Relaxed point defects in Fe4Co5 (I4/mmm)

Each is one defect in a periodic cell, named by the atoms that it adds and removes. Nearby atoms may have rearranged, and its site needn't be the most stable one. Unless it was free, the lattice is the bulk crystal's, which may come from another functional.

One interstitial H atom (Co25Fe20H, net moment 104.9 μB), relaxed in r2SCAN with the lattice free:
46
Lattice="-8.5283 0 0 -4.2641 4.2649 7.0824 -17.0565 17.0597 14.1649" pbc="T T T"
Fe -7.134 1.405 1.411
Co -4.278 1.425 1.409
Fe -1.41 1.41 1.415
Co -8.542 2.837 2.827
Fe -5.674 2.852 2.821
Fe -2.87 2.856 2.825
Co -9.977 4.263 4.229
Co -7.075 4.263 4.183
Co -4.273 4.263 4.242
H -7.844 4.263 5.659
Fe -14.194 5.685 5.659
Fe -11.399 5.669 5.659
Co -8.581 5.758 5.659
Co -4.273 4.263 7.077
Co -12.802 7.109 7.079
Fe -9.955 7.131 7.081
Fe -7.131 7.129 7.079
Co -14.221 8.528 8.494
Co -11.385 8.528 8.499
Co -8.539 8.528 8.492
Fe -15.663 9.935 9.907
Fe -9.938 9.94 9.903
Co -12.806 9.955 9.91
Co -17.067 11.374 11.322
Fe -14.219 11.395 11.32
Fe -11.395 11.394 11.322
Co -18.487 12.793 12.742
Co -15.653 12.793 12.742
Co -12.807 12.793 12.742
Fe -19.923 14.193 14.162
Co -17.067 14.212 14.161
Fe -14.219 14.191 14.163
Co -22.769 17.058 14.171
Co -19.868 17.058 14.218
Co -21.335 15.631 15.573
Fe -18.467 15.646 15.58
Fe -15.663 15.651 15.576
Co -22.749 17.058 16.989
Co -19.913 17.058 16.984
Co -17.068 17.058 16.991
Fe -24.187 18.457 18.404
Co -21.331 18.477 18.404
Fe -18.483 18.456 18.402
Co -25.638 19.828 19.824
Fe -22.722 19.902 19.824
Fe -19.928 19.917 19.824
